Relaxed structures: LiSrGaP2

A uniaxial stress strained LiSrGaP2 along [110]. Positive strain is tensile. The atoms and the rest of the lattice relaxed, so that the only stress is the imposed one.

LiSrGaP2 (I-4m2), -2% uniaxial strain along [110], relaxed in PBEsol (VASP):
{"group": "F222", "cell": {"a": 5.392, "b": 5.548, "c": 12.751}, "sites": [["Ga", "4d", 0.25, 0.25, 0.75], ["Li", "4c", 0.25, 0.25, 0.25], ["P", "8g", 0, 0, 0.1336], ["Sr", "4b", 0, 0, 0.5]]}

LiSrGaP2 (I-4m2), -1% uniaxial strain along [110], relaxed in PBEsol (VASP):
{"group": "F222", "cell": {"a": 5.447, "b": 5.525, "c": 12.725}, "sites": [["Ga", "4d", 0.25, 0.25, 0.75], ["Li", "4c", 0.25, 0.25, 0.25], ["P", "8g", 0, 0, 0.1336], ["Sr", "4b", 0, 0, 0.5]]}

LiSrGaP2 (I-4m2), +1% uniaxial strain along [110], relaxed in PBEsol (VASP):
{"group": "F222", "cell": {"a": 5.48, "b": 5.557, "c": 12.684}, "sites": [["Ga", "4c", 0.25, 0.25, 0.25], ["Li", "4d", 0.25, 0.25, 0.75], ["P", "8g", 0, 0, 0.1336], ["Sr", "4b", 0, 0, 0.5]]}

LiSrGaP2 (I-4m2), +2% uniaxial strain along [110], relaxed in PBEsol (VASP):
{"group": "F222", "cell": {"a": 5.459, "b": 5.612, "c": 12.667}, "sites": [["Ga", "4c", 0.25, 0.25, 0.25], ["Li", "4d", 0.25, 0.25, 0.75], ["P", "8g", 0, 0, 0.1336], ["Sr", "4b", 0, 0, 0.5]]}

LiSrGaP2 (I-4m2), +2% uniaxial strain along [110], other dimensions held, relaxed in PBEsol (VASP):
{"group": "F222", "cell": {"a": 5.502, "b": 5.612, "c": 12.703}, "sites": [["Ga", "4c", 0.25, 0.25, 0.25], ["Li", "4d", 0.25, 0.25, 0.75], ["P", "8g", 0, 0, 0.1339], ["Sr", "4b", 0, 0, 0.5]]}
